Relaxed structures: CaC6

In CaC6, every Ca atom was replaced by Sr or Y. Each began in the structure of CaC6, and the atoms and the lattice relaxed within its symmetry.

CaC6 (R-3m), relaxed in LDA (VASP):
{"group": "R-3m", "cell": {"a": 4.308, "c": 13.061}, "sites": [["C", "18g", 0, 0.3333, 0.5], ["Ca", "3a", 0, 0, 0]]}

CaC6 (R-3m), relaxed in vdW-DF3-opt1 (Quantum ESPRESSO):
{"group": "R-3m", "cell": {"a": 4.339, "c": 13.258}, "sites": [["C", "18g", 0, 0.3333, 0.5], ["Ca", "3a", 0, 0, 0]]}

CaC6 (R-3m), relaxed in r2SCAN+SOC (our DFT code):
{"group": "R-3m", "cell": {"a": 4.329, "c": 13.378}, "sites": [["C", "18g", 0, 0.3332, 0.5], ["Ca", "3a", 0, 0, 0]]}

CaC6 (R-3m), relaxed in HSEsol (our DFT code):
{"group": "R-3m", "cell": {"a": 4.303, "c": 13.316}, "sites": [["C", "18g", 0, 0.3332, 0.5], ["Ca", "3a", 0, 0, 0]]}

SrC6 (R-3m), relaxed in PBEsol (our DFT code):
{"group": "R-3m", "cell": {"a": 4.317, "c": 14.646}, "sites": [["C", "18g", 0, 0.3334, 0.5], ["Sr", "3a", 0, 0, 0]]}

SrC6 (R-3m), relaxed in LDA (VASP):
{"group": "R-3m", "cell": {"a": 4.3, "c": 14.446}, "sites": [["C", "18g", 0, 0.3334, 0.5], ["Sr", "3a", 0, 0, 0]]}

SrC6 (R-3m), relaxed in vdW-DF3-opt1 (Quantum ESPRESSO):
{"group": "R-3m", "cell": {"a": 4.328, "c": 14.668}, "sites": [["C", "18g", 0, 0.3334, 0.5], ["Sr", "3a", 0, 0, 0]]}

SrC6 (R-3m), relaxed in r2SCAN+SOC (our DFT code):
{"group": "R-3m", "cell": {"a": 4.318, "c": 14.854}, "sites": [["C", "18g", 0, 0.3334, 0.5], ["Sr", "3a", 0, 0, 0]]}

SrC6 (R-3m), relaxed in HSE06 (our DFT code):
{"group": "R-3m", "cell": {"a": 4.307, "c": 14.753}, "sites": [["C", "18g", 0, 0.3335, 0.5], ["Sr", "3a", 0, 0, 0]]}

SrC6 (R-3m), relaxed in HSEsol (our DFT code):
{"group": "R-3m", "cell": {"a": 4.296, "c": 14.53}, "sites": [["C", "18g", 0, 0.3334, 0.5], ["Sr", "3a", 0, 0, 0]]}

YC6 (R-3m), relaxed in r2SCAN (our DFT code):
{"group": "R-3m", "cell": {"a": 4.329, "c": 13.243}, "sites": [["C", "18g", 0, 0.3334, 0.5], ["Y", "3a", 0, 0, 0]]}

YC6 (R-3m), relaxed in PBEsol (our DFT code):
{"group": "R-3m", "cell": {"a": 4.327, "c": 13.086}, "sites": [["C", "18g", 0, 0.3334, 0.5], ["Y", "3a", 0, 0, 0]]}

YC6 (R-3m), relaxed in LDA (VASP):
{"group": "R-3m", "cell": {"a": 4.309, "c": 12.953}, "sites": [["C", "18g", 0, 0.3335, 0.5], ["Y", "3a", 0, 0, 0]]}

YC6 (R-3m), relaxed in vdW-DF3-opt1 (Quantum ESPRESSO):
{"group": "R-3m", "cell": {"a": 4.338, "c": 13.14}, "sites": [["C", "18g", 0, 0.3334, 0.5], ["Y", "3a", 0, 0, 0]]}

YC6 (R-3m), relaxed in r2SCAN+SOC (our DFT code):
{"group": "R-3m", "cell": {"a": 4.329, "c": 13.242}, "sites": [["C", "18g", 0, 0.3334, 0.5], ["Y", "3a", 0, 0, 0]]}

YC6 (R-3m), relaxed in HSE06 (our DFT code):
{"group": "R-3m", "cell": {"a": 4.319, "c": 13.125}, "sites": [["C", "18g", 0, 0.3337, 0.5], ["Y", "3a", 0, 0, 0]]}

YC6 (R-3m), relaxed in HSEsol (our DFT code):
{"group": "R-3m", "cell": {"a": 4.308, "c": 12.979}, "sites": [["C", "18g", 0, 0.3336, 0.5], ["Y", "3a", 0, 0, 0]]}

YC6 (R-3m), held on the lattice of CaC6, relaxed in r2SCAN (our DFT code):
{"group": "R-3m", "cell": {"a": 4.329, "c": 13.378}, "sites": [["C", "18g", 0, 0.3334, 0.5], ["Y", "3a", 0, 0, 0]]}

YC6 (R-3m), held on the lattice of CaC6, relaxed in PBEsol (our DFT code):
{"group": "R-3m", "cell": {"a": 4.326, "c": 13.302}, "sites": [["C", "18g", 0, 0.3335, 0.5], ["Y", "3a", 0, 0, 0]]}

YC6 (R-3m), held on the lattice of CaC6, relaxed in LDA (VASP):
{"group": "R-3m", "cell": {"a": 4.308, "c": 13.061}, "sites": [["C", "18g", 0, 0.3335, 0.5], ["Y", "3a", 0, 0, 0]]}

YC6 (R-3m), held on the lattice of CaC6, relaxed in vdW-DF3-opt1 (Quantum ESPRESSO):
{"group": "R-3m", "cell": {"a": 4.339, "c": 13.257}, "sites": [["C", "18g", 0, 0.3335, 0.5], ["Y", "3a", 0, 0, 0]]}

YC6 (R-3m), held on the lattice of CaC6, relaxed in r2SCAN+SOC (our DFT code):
{"group": "R-3m", "cell": {"a": 4.329, "c": 13.378}, "sites": [["C", "18g", 0, 0.3334, 0.5], ["Y", "3a", 0, 0, 0]]}

YC6 (R-3m), held on the lattice of CaC6, relaxed in HSE06 (our DFT code):
{"group": "R-3m", "cell": {"a": 4.314, "c": 13.476}, "sites": [["C", "18g", 0, 0.3338, 0.5], ["Y", "3a", 0, 0, 0]]}

YC6 (R-3m), held on the lattice of CaC6, relaxed in HSEsol (our DFT code):
{"group": "R-3m", "cell": {"a": 4.303, "c": 13.316}, "sites": [["C", "18g", 0, 0.3338, 0.5], ["Y", "3a", 0, 0, 0]]}
